Relaxed structures: I4/mmm TiH2(101) on Fm-3m TaN(100)

6 cells of TiH2(101) on 5 of TaN(100), with [010] along [011]; the film is strained by −1.5% and −2.8% in the plane and +2.1% along its normal. The learned potential PET-MAD placed the film on the substrate, for up to three pairs of terminations. DFT then relaxed up to 6 Å on each side of the interface, with the rest of the substrate held and the rest of the film rigid, and the same atoms of each slab alone.

The interface (48 H, 30 N, 30 Ta and 24 Ti atoms), relaxed in r2SCAN+rVV10:
132
Lattice="3.1032 0 0 0 15.5158 0 0 0 35.84" pbc="T T F"
N 2.826 3.003 6.652
N 2.826 6.106 6.652
N 2.826 9.209 6.652
N 2.826 12.312 6.652
N 2.826 15.415 6.652
Ta 1.272 1.448 7.013
Ta 1.272 4.551 7.013
Ta 1.272 7.654 7.013
Ta 1.272 10.757 7.013
Ta 1.272 13.86 7.013
Ta 2.865 3.025 8.939
Ta 2.865 6.128 8.939
Ta 2.865 9.231 8.939
Ta 2.865 12.334 8.939
Ta 2.865 15.437 8.939
N 1.314 1.476 9.19
N 1.314 4.58 9.19
N 1.314 7.683 9.19
N 1.314 10.786 9.19
N 1.314 13.889 9.19
N 2.802 3.011 11.193
N 2.802 6.114 11.193
N 2.802 9.217 11.193
N 2.802 12.32 11.193
N 2.802 15.423 11.193
Ta 1.259 1.462 11.405
Ta 1.259 4.565 11.405
Ta 1.259 7.668 11.405
Ta 1.259 10.771 11.405
Ta 1.259 13.874 11.405
Ta 0.062 0.005 13.379
Ta 0.057 3.068 13.38
Ta 0.057 6.203 13.368
Ta 0.056 9.288 13.397
Ta 0.068 12.323 13.375
N 1.601 13.917 13.541
N 1.591 4.636 13.598
N 1.59 1.548 13.733
N 1.592 7.743 13.675
N 1.598 10.805 13.753
N 3.073 6.127 15.645
N 3.079 12.399 15.648
N 3.061 15.513 15.63
N 3.082 3.116 15.671
N 0.002 9.217 15.688
Ta 1.468 13.973 15.681
Ta 1.505 4.648 15.833
Ta 1.524 7.634 15.925
Ta 1.527 1.544 15.964
Ta 1.546 10.818 15.972
N 1.576 4.555 17.838
N 1.588 13.933 17.761
Ta 0.031 12.409 17.905
Ta 0.037 15.451 17.891
Ta 0.027 2.903 17.995
Ta 0.026 6.295 17.981
N 1.579 7.926 18.005
Ta 0.018 9.479 18.002
N 1.584 1.383 18.29
N 1.58 10.952 18.297
H 0.038 2.204 19.89
H 0.039 6.882 19.908
H 0.038 12.269 19.861
H 1.595 14.767 20
H 1.593 4.4 20.147
H 1.596 9.27 20.052
Ti 1.592 1.091 20.351
Ti 1.588 11.121 20.381
Ti 0.044 13.986 20.699
Ti 1.591 6.121 20.779
Ti 0.04 3.707 20.887
Ti 0.045 8.629 20.863
H 0.039 0.275 21.273
H 0.037 10.46 21.335
H 1.592 12.984 21.263
H 1.591 2.725 21.406
H 0.038 5.414 21.515
H 1.594 7.831 21.488
H 1.586 11.34 22.546
H 1.586 1.015 22.564
H 0.033 13.93 22.581
H 0.035 3.579 22.745
H 1.587 6.177 22.711
H 0.037 8.766 22.724
Ti 0.033 0.172 23.245
Ti 1.586 2.704 23.346
Ti 0.033 10.548 23.286
Ti 1.583 13.077 23.262
Ti 0.034 5.345 23.395
Ti 1.586 7.929 23.397
H 0.032 1.885 24.019
H 1.584 4.484 24.044
H 0.033 7.096 24.05
H 1.583 9.709 24.022
H 0.03 12.281 23.998
H 1.582 14.842 23.987
H 0.024 0.202 25.278
H 1.575 2.788 25.278
H 0.024 5.374 25.278
H 1.575 7.96 25.278
H 0.024 10.546 25.278
H 1.575 13.132 25.278
Ti 0.023 1.963 25.948
Ti 1.575 4.549 25.948
Ti 0.023 7.135 25.948
Ti 1.575 9.721 25.948
Ti 0.023 12.307 25.948
Ti 1.575 14.893 25.948
H 1.574 1.134 26.648
H 0.022 3.72 26.648
H 1.574 6.306 26.648
H 0.022 8.892 26.648
H 1.574 11.478 26.648
H 0.022 14.064 26.648
H 0.018 2.022 27.863
H 1.569 4.608 27.863
H 0.018 7.194 27.863
H 1.569 9.78 27.863
H 0.018 12.366 27.863
H 1.569 14.952 27.863
Ti 1.57 1.194 28.494
Ti 0.018 3.78 28.494
Ti 1.57 6.366 28.494
Ti 0.018 8.952 28.494
Ti 1.57 11.538 28.494
Ti 0.018 14.124 28.494
H 0.016 0.347 29.299
H 1.568 2.933 29.299
H 0.016 5.519 29.299
H 1.568 8.105 29.299
H 0.016 10.691 29.299
H 1.568 13.277 29.299

The strained slab of I4/mmm TiH2(101) alone (48 H and 24 Ti atoms), relaxed in r2SCAN+rVV10:
72
Lattice="3.1032 0 0 0 15.5158 0 0 0 22.4" pbc="T T F"
H 3.088 1.517 6.388
H 1.536 4.103 6.388
H 3.088 6.689 6.388
H 1.537 9.275 6.388
H 3.088 11.861 6.388
H 1.536 14.447 6.388
Ti 1.537 0.672 7.26
Ti 3.088 3.258 7.26
Ti 1.537 5.844 7.26
Ti 3.088 8.43 7.26
Ti 1.537 11.016 7.26
Ti 3.088 13.602 7.26
H 1.537 2.43 7.911
H 3.088 5.016 7.911
H 1.537 7.602 7.911
H 3.088 10.188 7.911
H 1.537 12.774 7.911
H 3.088 15.36 7.911
H 1.537 0.732 9.153
H 3.089 3.318 9.153
H 1.537 5.904 9.153
H 3.089 8.49 9.153
H 1.537 11.076 9.153
H 3.089 13.662 9.153
Ti 1.537 2.491 9.879
Ti 3.089 5.077 9.879
Ti 1.537 7.663 9.879
Ti 3.089 10.248 9.879
Ti 1.537 12.834 9.879
Ti 3.089 15.42 9.879
H 3.089 1.665 10.563
H 1.537 4.251 10.563
H 3.089 6.837 10.563
H 1.537 9.423 10.563
H 3.089 12.009 10.563
H 1.537 14.595 10.563
H 1.537 2.574 11.821
H 3.088 5.16 11.821
H 1.537 7.746 11.821
H 3.088 10.332 11.821
H 1.537 12.918 11.821
H 3.088 15.504 11.821
Ti 3.088 1.749 12.491
Ti 1.536 4.335 12.491
Ti 3.088 6.921 12.491
Ti 1.536 9.507 12.491
Ti 3.088 12.093 12.491
Ti 1.536 14.679 12.491
H 1.535 0.921 13.191
H 3.087 3.507 13.191
H 1.535 6.093 13.191
H 3.087 8.679 13.191
H 1.535 11.265 13.191
H 3.087 13.851 13.191
H 3.082 1.809 14.405
H 1.531 4.395 14.405
H 3.082 6.981 14.405
H 1.531 9.567 14.405
H 3.082 12.152 14.405
H 1.531 14.739 14.405
Ti 1.532 0.98 15.037
Ti 3.083 3.566 15.037
Ti 1.532 6.152 15.037
Ti 3.083 8.738 15.037
Ti 1.532 11.324 15.037
Ti 3.083 13.91 15.037
H 3.081 0.134 15.841
H 1.53 2.72 15.841
H 3.081 5.306 15.841
H 1.53 7.892 15.841
H 3.081 10.478 15.841
H 1.53 13.064 15.841
